Relaxed structures from a DFT study of these cases:
- the reaction hexyne → C6H9* + H* (by C-H scission; hexyne = 3-hexyne) on bare W(110)
- 3-hexyne adsorbed on bare W(110)

They can include metastable forms and reference structures, such as a clean host or a free molecule. Learned potentials proposed many of the starting structures, and made any amorphous part.

A slab (C6H10W64), relaxed in r2SCAN+rVV10 with the first 32 atoms held:
80
Lattice="10.9511 0 0 -3.6504 10.3248 0 0 0 30" pbc="T T F"
W 0.913 1.291 6
W 3.65 1.291 6
W 6.388 1.291 6
W 9.126 1.291 6
W 0 3.872 6
W 2.738 3.872 6
W 5.476 3.872 6
W 8.213 3.872 6
W -0.913 6.453 6
W 1.825 6.453 6
W 4.563 6.453 6
W 7.301 6.453 6
W -1.825 9.034 6
W 0.913 9.034 6
W 3.65 9.034 6
W 6.388 9.034 6
W 0 0 8.235
W 2.738 0 8.235
W 5.476 0 8.235
W 8.213 0 8.235
W -0.913 2.581 8.235
W 1.825 2.581 8.235
W 4.563 2.581 8.235
W 7.301 2.581 8.235
W -1.825 5.162 8.235
W 0.913 5.162 8.235
W 3.65 5.162 8.235
W 6.388 5.162 8.235
W -2.738 7.744 8.235
W 0 7.744 8.235
W 2.738 7.744 8.235
W 5.476 7.744 8.235
W 0.904 1.278 10.461
W 3.642 1.295 10.487
W 6.386 1.292 10.473
W 9.125 1.291 10.479
W 0.007 3.865 10.487
W 2.738 3.872 10.497
W 5.469 3.878 10.487
W 8.214 3.872 10.474
W 1.834 6.449 10.487
W -0.91 6.452 10.472
W 4.572 6.465 10.46
W 7.302 6.452 10.478
W -1.824 9.034 10.479
W 0.913 9.034 10.474
W 3.65 9.034 10.479
W 6.388 9.034 10.483
W 0.012 0.017 12.631
W 7.306 2.584 12.626
W 10.026 2.582 12.636
W 6.402 5.161 12.636
W 9.121 5.16 12.626
W 5.463 7.725 12.631
W 8.212 7.745 12.645
W 0.001 7.75 12.627
W 2.731 7.755 12.637
W -0.906 10.313 12.637
W 1.824 10.319 12.628
W 4.564 10.323 12.645
W 1.804 2.555 12.692
W 4.572 2.575 12.699
W 0.904 5.169 12.699
W 3.672 5.188 12.692
C 3.319 3.463 14.191
C 2.158 4.279 14.19
H 4.947 2.342 15.032
H 0.53 5.409 15.021
C 4.066 2.926 15.395
C 1.408 4.821 15.39
H 2.79 1.212 15.723
H 2.697 6.525 15.72
H 4.518 3.761 15.94
H 0.948 3.99 15.934
C 3.246 2.019 16.302
C 2.226 5.727 16.3
H 2.447 2.572 16.797
H 3.013 5.169 16.808
H 3.88 1.575 17.072
H 1.588 6.183 17.058

A slab (C6H10W64), relaxed in r2SCAN+rVV10 with the first 32 atoms held:
80
Lattice="10.9511 0 0 -3.6504 10.3248 0 0 0 30" pbc="T T F"
W 0.913 1.291 6
W 3.65 1.291 6
W 6.388 1.291 6
W 9.126 1.291 6
W 0 3.872 6
W 2.738 3.872 6
W 5.476 3.872 6
W 8.213 3.872 6
W -0.913 6.453 6
W 1.825 6.453 6
W 4.563 6.453 6
W 7.301 6.453 6
W -1.825 9.034 6
W 0.913 9.034 6
W 3.65 9.034 6
W 6.388 9.034 6
W 0 0 8.235
W 2.738 0 8.235
W 5.476 0 8.235
W 8.213 0 8.235
W -0.913 2.581 8.235
W 1.825 2.581 8.235
W 4.563 2.581 8.235
W 7.301 2.581 8.235
W -1.825 5.162 8.235
W 0.913 5.162 8.235
W 3.65 5.162 8.235
W 6.388 5.162 8.235
W -2.738 7.744 8.235
W 0 7.744 8.235
W 2.738 7.744 8.235
W 5.476 7.744 8.235
W 0.911 1.29 10.478
W 3.641 1.279 10.463
W 6.377 1.295 10.487
W 9.122 1.293 10.472
W 0.001 3.871 10.473
W 2.743 3.864 10.488
W 5.478 3.87 10.496
W 8.206 3.879 10.485
W 4.571 6.449 10.485
W -0.912 6.451 10.48
W 1.827 6.452 10.473
W 7.309 6.466 10.459
W -1.825 9.035 10.483
W 0.914 9.033 10.481
W 3.65 9.034 10.473
W 6.387 9.035 10.478
W 2.751 0.019 12.633
W -0.905 2.586 12.624
W 1.813 2.588 12.639
W -1.812 5.162 12.636
W 0.919 5.161 12.634
W -0.004 7.745 12.647
W 2.738 7.738 12.632
W 8.201 7.726 12.629
W 5.464 7.752 12.637
W -3.649 10.324 12.641
W 1.827 10.313 12.635
W 4.56 10.314 12.623
W 4.543 2.564 12.702
W 7.308 2.572 12.7
W 3.646 5.162 12.687
W 6.403 5.191 12.692
C 6.052 3.484 14.171
C 4.884 4.303 14.243
H 7.603 2.174 14.884
C 6.828 2.873 15.317
H 3.21 4.745 15.527
H 4.393 6.871 15.54
C 4.303 4.706 15.6
H 8.114 4.579 15.662
H 6.176 2.186 15.867
C 4.812 6.048 16.126
H 5.898 6.126 16.062
C 7.565 3.833 16.241
H 4.525 3.903 16.313
H 8.28 3.287 16.86
H 6.872 4.354 16.901
H 4.512 6.186 17.166

A slab (C6H10W64), relaxed in r2SCAN+rVV10 with the first 32 atoms held:
80
Lattice="10.9511 0 0 -3.6504 10.3248 0 0 0 30" pbc="T T F"
W 0.913 1.291 6
W 3.65 1.291 6
W 6.388 1.291 6
W 9.126 1.291 6
W 0 3.872 6
W 2.738 3.872 6
W 5.476 3.872 6
W 8.213 3.872 6
W -0.913 6.453 6
W 1.825 6.453 6
W 4.563 6.453 6
W 7.301 6.453 6
W -1.825 9.034 6
W 0.913 9.034 6
W 3.65 9.034 6
W 6.388 9.034 6
W 0 0 8.235
W 2.738 0 8.235
W 5.476 0 8.235
W 8.213 0 8.235
W -0.913 2.581 8.235
W 1.825 2.581 8.235
W 4.563 2.581 8.235
W 7.301 2.581 8.235
W -1.825 5.162 8.235
W 0.913 5.162 8.235
W 3.65 5.162 8.235
W 6.388 5.162 8.235
W -2.738 7.744 8.235
W 0 7.744 8.235
W 2.738 7.744 8.235
W 5.476 7.744 8.235
W 0.911 1.286 10.485
W 3.656 1.299 10.49
W 6.385 1.292 10.485
W 9.131 1.28 10.476
W -0.001 3.872 10.471
W 2.73 3.864 10.463
W 5.47 3.873 10.491
W 8.221 3.864 10.471
W -0.913 6.454 10.471
W 1.815 6.464 10.468
W 4.568 6.454 10.491
W 7.309 6.456 10.468
W -1.822 9.04 10.485
W 0.912 9.043 10.479
W 3.653 9.032 10.487
W 6.384 9.028 10.488
W 2.747 0.024 12.644
W 5.481 0.023 12.641
W 7.375 2.54 12.624
W -0.903 2.572 12.647
W 1.813 2.588 12.626
W -1.823 5.155 12.644
W 0.899 5.17 12.64
W -2.723 7.734 12.63
W -0.007 7.75 12.644
W 2.676 7.786 12.65
W 4.562 10.297 12.647
W 7.293 10.3 12.643
W 4.591 2.67 12.732
W 6.486 5.116 12.676
W 3.524 5.218 12.651
W 5.463 7.658 12.71
C 4.944 4.446 14.126
C 5.03 5.9 14.151
H 4.927 2.425 14.903
H 5.61 7.672 15.25
C 4.928 3.486 15.296
H 3.185 7.835 15.296
C 5.047 6.735 15.424
H 2.816 3.677 15.726
H 5.895 3.532 15.812
H 3.008 6.244 16.035
C 3.669 7.106 15.962
H 5.644 6.202 16.175
C 3.761 3.597 16.268
H 3.718 2.712 16.904
H 3.869 4.47 16.911
H 3.752 7.578 16.943

A slab (C6H10W64), relaxed in r2SCAN+rVV10 with the first 32 atoms held:
80
Lattice="10.9511 0 0 -3.6504 10.3248 0 0 0 30" pbc="T T F"
W 0.913 1.291 6
W 3.65 1.291 6
W 6.388 1.291 6
W 9.126 1.291 6
W 0 3.872 6
W 2.738 3.872 6
W 5.476 3.872 6
W 8.213 3.872 6
W -0.913 6.453 6
W 1.825 6.453 6
W 4.563 6.453 6
W 7.301 6.453 6
W -1.825 9.034 6
W 0.913 9.034 6
W 3.65 9.034 6
W 6.388 9.034 6
W 0 0 8.235
W 2.738 0 8.235
W 5.476 0 8.235
W 8.213 0 8.235
W -0.913 2.581 8.235
W 1.825 2.581 8.235
W 4.563 2.581 8.235
W 7.301 2.581 8.235
W -1.825 5.162 8.235
W 0.913 5.162 8.235
W 3.65 5.162 8.235
W 6.388 5.162 8.235
W -2.738 7.744 8.235
W 0 7.744 8.235
W 2.738 7.744 8.235
W 5.476 7.744 8.235
W 0.91 1.285 10.485
W 3.656 1.298 10.491
W 6.385 1.292 10.488
W 9.129 1.28 10.478
W 0.001 3.871 10.471
W 2.73 3.866 10.465
W 5.47 3.872 10.49
W 8.224 3.862 10.468
W -0.913 6.454 10.47
W 1.815 6.463 10.467
W 4.568 6.453 10.49
W 7.309 6.458 10.465
W -1.822 9.04 10.485
W 0.91 9.044 10.478
W 3.654 9.032 10.488
W 6.383 9.027 10.491
W 2.745 0.023 12.644
W 5.479 0.024 12.648
W 7.369 2.539 12.635
W -0.906 2.573 12.646
W 1.809 2.588 12.627
W -1.817 5.155 12.641
W 0.905 5.17 12.641
W -2.722 7.737 12.627
W -0.007 7.752 12.646
W 2.67 7.785 12.635
W 4.56 10.301 12.647
W 7.294 10.301 12.644
W 4.582 2.665 12.728
W 6.504 5.107 12.658
W 3.535 5.217 12.658
W 5.457 7.659 12.729
C 4.972 4.438 14.127
C 5.067 5.887 14.127
H 4.646 2.474 14.989
H 5.39 7.854 14.982
C 4.895 3.519 15.326
C 5.144 6.809 15.323
H 7.007 3.092 15.535
H 3.029 7.225 15.532
H 4.026 3.792 15.934
H 6.014 6.541 15.93
C 6.169 3.429 16.154
C 3.872 6.901 16.152
H 6.438 4.402 16.569
H 3.609 5.932 16.579
H 6.046 2.723 16.976
H 3.992 7.618 16.966

A slab (C6H10W64), relaxed in r2SCAN+rVV10 with the first 32 atoms held:
80
Lattice="10.9511 0 0 -3.6504 10.3248 0 0 0 30" pbc="T T F"
W 0.913 1.291 6
W 3.65 1.291 6
W 6.388 1.291 6
W 9.126 1.291 6
W 0 3.872 6
W 2.738 3.872 6
W 5.476 3.872 6
W 8.213 3.872 6
W -0.913 6.453 6
W 1.825 6.453 6
W 4.563 6.453 6
W 7.301 6.453 6
W -1.825 9.034 6
W 0.913 9.034 6
W 3.65 9.034 6
W 6.388 9.034 6
W 0 0 8.235
W 2.738 0 8.235
W 5.476 0 8.235
W 8.213 0 8.235
W -0.913 2.581 8.235
W 1.825 2.581 8.235
W 4.563 2.581 8.235
W 7.301 2.581 8.235
W -1.825 5.162 8.235
W 0.913 5.162 8.235
W 3.65 5.162 8.235
W 6.388 5.162 8.235
W -2.738 7.744 8.235
W 0 7.744 8.235
W 2.738 7.744 8.235
W 5.476 7.744 8.235
W 0.908 1.301 10.476
W 3.654 1.289 10.485
W 6.383 1.282 10.491
W 9.128 1.296 10.485
W 0.004 3.879 10.489
W 2.735 3.873 10.487
W 5.477 3.863 10.479
W 8.209 3.866 10.485
W -0.92 6.45 10.467
W 4.574 6.442 10.468
W 1.82 6.452 10.491
W 7.302 6.452 10.471
W -1.833 9.042 10.47
W 0.919 9.033 10.491
W 3.659 9.041 10.463
W 6.389 9.034 10.471
W 2.664 0.041 12.624
W 10.942 0.009 12.648
W -0.905 2.605 12.643
W 1.826 2.606 12.646
W 4.557 2.557 12.642
W 7.292 2.557 12.643
W 3.714 5.118 12.647
W 6.395 5.156 12.645
W 9.109 5.171 12.629
W 5.49 7.737 12.64
W -2.74 7.752 12.645
W 4.577 10.317 12.628
W 0.924 5.246 12.714
W 2.864 7.689 12.652
W -0.1 7.792 12.673
W 1.799 10.236 12.732
C 1.36 7.005 14.143
C 1.438 8.458 14.13
H 5.105 0.15 14.916
H 0.793 5.18 15.159
H 3.217 5.086 15.292
C 1.441 9.413 15.304
C 1.323 6.131 15.386
H 3.546 9.21 15.765
H 0.468 9.368 15.807
C 2.685 5.773 15.966
H 0.674 6.613 16.129
H 3.319 6.647 16.104
C 2.593 9.29 16.292
H 2.574 5.257 16.922
H 2.47 8.412 16.926
H 2.63 10.169 16.937

A slab (C6H10W64), relaxed in r2SCAN+rVV10 with the first 32 atoms held:
80
Lattice="10.9511 0 0 -3.6504 10.3248 0 0 0 30" pbc="T T F"
W 0.913 1.291 6
W 3.65 1.291 6
W 6.388 1.291 6
W 9.126 1.291 6
W 0 3.872 6
W 2.738 3.872 6
W 5.476 3.872 6
W 8.213 3.872 6
W -0.913 6.453 6
W 1.825 6.453 6
W 4.563 6.453 6
W 7.301 6.453 6
W -1.825 9.034 6
W 0.913 9.034 6
W 3.65 9.034 6
W 6.388 9.034 6
W 0 0 8.235
W 2.738 0 8.235
W 5.476 0 8.235
W 8.213 0 8.235
W -0.913 2.581 8.235
W 1.825 2.581 8.235
W 4.563 2.581 8.235
W 7.301 2.581 8.235
W -1.825 5.162 8.235
W 0.913 5.162 8.235
W 3.65 5.162 8.235
W 6.388 5.162 8.235
W -2.738 7.744 8.235
W 0 7.744 8.235
W 2.738 7.744 8.235
W 5.476 7.744 8.235
W 0.903 1.281 10.456
W 3.638 1.284 10.474
W 6.381 1.296 10.488
W 9.122 1.291 10.48
W 0.005 3.867 10.487
W 2.743 3.868 10.498
W 5.478 3.888 10.473
W 8.214 3.871 10.471
W 1.832 6.449 10.488
W -0.91 6.451 10.477
W 4.569 6.466 10.455
W 7.304 6.455 10.48
W -1.825 9.032 10.481
W 0.913 9.033 10.472
W 3.649 9.036 10.48
W 6.388 9.034 10.482
W 0.01 0.018 12.627
W 2.748 -0.001 12.624
W 10.022 2.583 12.636
W 6.394 5.154 12.622
W 9.121 5.157 12.631
W -2.738 7.743 12.646
W 0.004 7.749 12.633
W 5.461 7.727 12.627
W 2.729 7.757 12.638
W 1.799 2.567 12.685
W 4.578 2.56 12.728
W 7.311 2.589 12.666
W 0.904 5.166 12.702
W 3.662 5.186 12.688
W 1.822 10.309 12.666
W 4.581 10.311 12.658
H 6.957 0.889 13.751
C 3.324 3.496 14.157
C 2.14 4.281 14.221
C 4.275 2.76 14.967
H 2.983 1.084 15.41
H 5.062 3.37 15.407
H 0.623 5.287 15.375
C 1.546 4.71 15.553
H 2.805 6.444 15.846
C 3.811 1.639 15.865
H 4.618 0.93 16.064
H 1.23 3.807 16.087
C 2.514 5.539 16.386
H 3.422 4.972 16.602
H 3.461 2.025 16.831
H 2.056 5.834 17.33
